Relaxed structures from a DFT study of one Li atom on free-standing monolayer 1H-MoSe2 with O in place of one Se of the upper face

They can include metastable forms and reference structures, such as a clean host or a free molecule. Learned potentials proposed many of the starting structures, and made any amorphous part.

A slab (LiMo27OSe53, net moment 1 μB), relaxed in r2SCAN+rVV10:
82
Lattice="14.8664 8.5831 0 -14.8664 8.5831 0 0 0 17" pbc="T T F"
Se 0.004 17.158 6.277
Se 1.666 2.848 6.47
Se -1.666 2.861 6.477
Se -6.61 5.72 6.526
Se -3.312 5.712 6.522
Se 0 5.725 6.501
Se 3.306 5.713 6.52
Se 6.606 5.72 6.524
Se -11.564 8.592 6.47
Se -8.263 8.581 6.517
Se -4.958 8.578 6.529
Se -1.657 8.577 6.524
Se 1.652 8.577 6.522
Se 4.954 8.578 6.529
Se 8.259 8.586 6.523
Se 11.551 8.586 6.477
Se -9.905 11.442 6.511
Se -6.608 11.438 6.522
Se -3.299 11.438 6.521
Se 0 11.431 6.511
Se 3.298 11.439 6.517
Se 6.602 11.437 6.525
Se 9.899 11.446 6.513
Se -4.962 14.295 6.501
Se -1.64 14.291 6.471
Se 1.639 14.292 6.472
Se 4.96 14.297 6.501
Mo 13.306 9.478 8.046
Mo 0.015 3.792 8.127
Mo -13.299 9.485 8.063
Mo -3.281 15.249 8.128
Mo -0.003 15.35 8.064
Mo 3.284 15.265 8.126
Mo -3.314 3.793 8.167
Mo 3.295 3.788 8.163
Mo -8.272 6.676 8.171
Mo -4.956 6.669 8.183
Mo -1.653 6.661 8.172
Mo 1.648 6.663 8.171
Mo 4.953 6.667 8.181
Mo 8.267 6.673 8.173
Mo -9.933 9.532 8.159
Mo -6.615 9.532 8.181
Mo -3.303 9.534 8.181
Mo -0.002 9.531 8.176
Mo 3.299 9.537 8.181
Mo 6.607 9.532 8.183
Mo 9.92 9.549 8.168
Mo -8.261 12.393 8.176
Mo -4.951 12.399 8.171
Mo -1.637 12.409 8.163
Mo 1.64 12.408 8.159
Mo 4.944 12.399 8.171
Mo 8.255 12.394 8.181
O -0.001 17.161 9.118
Se -1.607 2.79 9.773
Se 1.616 2.774 9.78
Se -6.621 5.723 9.833
Se -3.3 5.699 9.829
Se 0.002 5.685 9.811
Se 3.294 5.696 9.825
Se 6.613 5.718 9.832
Se -11.654 8.584 9.772
Se -8.287 8.581 9.827
Se -4.958 8.58 9.837
Se -1.651 8.571 9.832
Se 1.647 8.571 9.832
Se 4.951 8.578 9.837
Se 8.276 8.582 9.828
Se 11.643 8.572 9.774
Se -9.921 11.429 9.823
Se -6.605 11.445 9.832
Se 6.594 11.445 9.834
Se 9.912 11.439 9.833
Se -3.291 11.456 9.826
Se 0.003 11.451 9.823
Se 3.286 11.459 9.827
Se -4.926 14.313 9.811
Se 4.922 14.319 9.811
Se -1.6 14.37 9.781
Se 1.6 14.374 9.771
Li 14.113 9.014 10.723

A slab (LiMo27OSe53, net moment 1 μB), relaxed in r2SCAN+rVV10:
82
Lattice="14.8664 8.5831 0 -14.8664 8.5831 0 0 0 17" pbc="T T F"
Se -0.002 0.01 6.288
Se -4.965 2.878 6.522
Se -1.665 2.871 6.49
Se 1.663 2.872 6.491
Se 4.963 2.878 6.521
Se -9.907 5.731 6.508
Se -6.608 5.738 6.532
Se -3.311 5.727 6.533
Se -0.002 5.739 6.512
Se 3.308 5.728 6.532
Se 6.606 5.738 6.531
Se 9.904 5.73 6.507
Se -11.559 8.607 6.482
Se -8.262 8.601 6.526
Se -4.957 8.595 6.536
Se -1.655 8.593 6.531
Se 1.653 8.594 6.531
Se 4.954 8.595 6.536
Se 8.259 8.601 6.525
Se 11.556 8.607 6.481
Se -0.002 11.448 6.516
Se -6.606 11.455 6.53
Se -3.301 11.456 6.524
Se 3.298 11.456 6.525
Se 6.604 11.457 6.531
Se -1.64 14.309 6.475
Se 1.637 14.309 6.476
Mo -1.569 0.912 8.068
Mo 1.564 0.911 8.068
Mo -0.003 3.812 8.142
Mo -11.587 6.691 8.134
Mo 11.583 6.692 8.133
Mo -0.002 15.364 8.07
Mo -6.611 3.829 8.186
Mo -3.307 3.805 8.178
Mo 3.308 3.807 8.177
Mo 6.608 3.829 8.186
Mo -8.27 6.693 8.179
Mo -4.958 6.685 8.191
Mo -1.65 6.679 8.182
Mo 1.647 6.679 8.182
Mo 4.955 6.686 8.19
Mo 8.267 6.694 8.178
Mo -6.613 9.549 8.189
Mo 6.611 9.55 8.189
Mo -9.927 9.556 8.17
Mo -3.302 9.553 8.188
Mo -0.002 9.55 8.183
Mo 3.299 9.553 8.188
Mo 9.925 9.553 8.169
Mo -4.949 12.417 8.177
Mo -1.641 12.428 8.166
Mo 1.637 12.428 8.166
Mo 4.946 12.418 8.177
O -0.003 0.002 9.123
Se -1.617 2.802 9.797
Se 1.616 2.806 9.795
Se -4.956 2.863 9.836
Se 4.954 2.865 9.836
Se -6.619 5.739 9.841
Se -3.301 5.717 9.836
Se -0.001 5.705 9.824
Se 3.299 5.718 9.836
Se 6.617 5.739 9.84
Se -9.945 5.751 9.818
Se 9.941 5.75 9.816
Se -11.649 8.595 9.779
Se -8.283 8.599 9.835
Se -4.957 8.598 9.844
Se -1.651 8.591 9.84
Se 1.648 8.591 9.839
Se 4.954 8.598 9.844
Se 8.28 8.599 9.835
Se 11.645 8.594 9.779
Se -6.599 11.463 9.839
Se -3.29 11.477 9.832
Se -0.002 11.471 9.829
Se 3.287 11.477 9.832
Se 6.597 11.464 9.839
Se -1.601 14.389 9.781
Se 1.597 14.39 9.782
Li 0.023 0.865 10.712

A slab (LiMo27OSe53, net moment 1 μB), relaxed in r2SCAN+rVV10:
82
Lattice="14.8664 8.5831 0 -14.8664 8.5831 0 0 0 17" pbc="T T F"
Li -0.001 15.141 6.007
Se -0.002 0.067 7.356
Se -1.676 2.876 7.608
Se 1.674 2.876 7.608
Se -9.895 5.72 7.647
Se -0.001 5.731 7.649
Se 9.892 5.72 7.648
Se -11.549 8.61 7.6
Se 11.547 8.611 7.6
Se -0.001 11.405 7.639
Se -1.675 14.273 7.618
Se 1.672 14.273 7.618
Se -4.97 2.873 7.657
Se 4.968 2.873 7.657
Se -6.608 5.723 7.677
Se -3.311 5.723 7.668
Se 3.31 5.723 7.668
Se 6.606 5.724 7.677
Se -8.256 8.586 7.669
Se -4.962 8.577 7.682
Se -1.662 8.57 7.673
Se 1.66 8.57 7.674
Se 4.96 8.577 7.682
Se 8.253 8.586 7.669
Se -6.608 11.44 7.676
Se -3.314 11.424 7.66
Se 3.311 11.424 7.66
Se 6.605 11.441 7.677
Mo -1.571 0.912 9.182
Mo 1.569 0.912 9.182
Mo -0.002 15.409 9.169
Mo -6.61 3.815 9.329
Mo -3.3 3.801 9.305
Mo -0.001 3.791 9.267
Mo 3.299 3.801 9.305
Mo 6.608 3.814 9.329
Mo -11.57 6.71 9.26
Mo -8.27 6.677 9.322
Mo -4.956 6.669 9.337
Mo -1.653 6.66 9.322
Mo 1.651 6.66 9.322
Mo 4.954 6.669 9.337
Mo 8.267 6.678 9.323
Mo 11.568 6.71 9.26
Mo -9.933 9.544 9.301
Mo -6.613 9.536 9.334
Mo -3.309 9.535 9.332
Mo -0.001 9.526 9.32
Mo 3.307 9.535 9.332
Mo 6.611 9.536 9.335
Mo 9.93 9.544 9.301
Mo -4.946 12.403 9.318
Mo -1.635 12.369 9.293
Mo 1.633 12.369 9.293
Mo 4.943 12.404 9.319
O -0.002 0.021 10.168
Se -1.614 2.769 10.91
Se 1.612 2.769 10.91
Se -11.669 8.6 10.909
Se 11.667 8.6 10.909
Se -1.584 14.382 10.875
Se 1.581 14.382 10.875
Se -4.941 2.853 10.972
Se 4.939 2.853 10.972
Se -9.956 5.748 10.956
Se -6.62 5.722 10.987
Se -3.294 5.694 10.981
Se -0.001 5.676 10.959
Se 3.292 5.694 10.981
Se 6.618 5.722 10.988
Se 9.954 5.748 10.955
Se -8.292 8.588 10.976
Se -4.959 8.581 10.992
Se -1.651 8.569 10.98
Se 1.649 8.569 10.98
Se 4.957 8.581 10.993
Se 8.289 8.588 10.977
Se -0.001 11.448 10.967
Se -6.599 11.451 10.983
Se -3.285 11.46 10.974
Se 3.283 11.46 10.975
Se 6.597 11.452 10.984

A slab (LiMo27OSe53, net moment 1 μB), relaxed in r2SCAN+rVV10:
82
Lattice="14.8664 8.5831 0 -14.8664 8.5831 0 0 0 17" pbc="T T F"
Li -0.017 2.076 5.974
Se 0.003 17.131 7.396
Se 1.692 2.857 7.648
Se -11.551 8.584 7.639
Se -1.648 14.278 7.647
Se 1.647 14.275 7.647
Se -1.694 2.861 7.658
Se -6.617 5.728 7.711
Se -3.322 5.736 7.695
Se -0.002 5.741 7.678
Se 3.316 5.734 7.698
Se 6.614 5.725 7.712
Se -8.26 8.584 7.704
Se -4.961 8.588 7.718
Se -1.66 8.585 7.71
Se 1.656 8.582 7.709
Se 4.959 8.585 7.718
Se 8.258 8.585 7.706
Se 11.554 8.587 7.65
Se -9.886 11.449 7.691
Se -6.602 11.443 7.712
Se -3.304 11.439 7.706
Se 0.001 11.425 7.692
Se 3.303 11.435 7.703
Se 6.598 11.439 7.711
Se 9.88 11.452 7.687
Se -4.959 14.299 7.687
Se 4.961 14.295 7.685
Mo -13.306 9.461 9.216
Mo 13.319 9.457 9.224
Mo 0 15.35 9.223
Mo -3.328 3.813 9.329
Mo 0.007 3.801 9.294
Mo 3.311 3.806 9.331
Mo -9.938 9.535 9.337
Mo 9.928 9.549 9.34
Mo -1.635 12.405 9.341
Mo 1.639 12.401 9.339
Mo -3.278 15.265 9.306
Mo 3.282 15.267 9.302
Mo -8.276 6.679 9.358
Mo -4.96 6.675 9.367
Mo -1.66 6.664 9.351
Mo 1.651 6.664 9.352
Mo 4.958 6.672 9.367
Mo 8.274 6.677 9.36
Mo -6.617 9.539 9.371
Mo -3.304 9.541 9.37
Mo -0.001 9.532 9.362
Mo 3.301 9.538 9.37
Mo 6.613 9.536 9.371
Mo -8.255 12.398 9.363
Mo -4.947 12.405 9.361
Mo 4.943 12.4 9.359
Mo 8.25 12.398 9.362
O 0.008 17.149 10.214
Se -1.62 2.769 10.921
Se 1.614 2.762 10.927
Se -11.672 8.59 10.945
Se 11.67 8.595 10.945
Se -1.586 14.381 10.948
Se 1.588 14.377 10.944
Se -4.945 2.858 11.006
Se 4.939 2.853 11.001
Se -6.623 5.725 11.018
Se -3.302 5.697 11.01
Se -0.002 5.676 10.986
Se 3.295 5.694 11.008
Se 6.619 5.723 11.02
Se -8.296 8.587 11.012
Se -4.96 8.584 11.026
Se -1.652 8.57 11.017
Se 1.648 8.568 11.018
Se 4.957 8.581 11.026
Se 8.291 8.589 11.013
Se 6.598 11.449 11.021
Se -6.602 11.452 11.022
Se -3.285 11.465 11.015
Se 0.002 11.455 11.008
Se 3.284 11.462 11.015
Se -4.912 14.327 10.999
Se 4.913 14.324 10.996
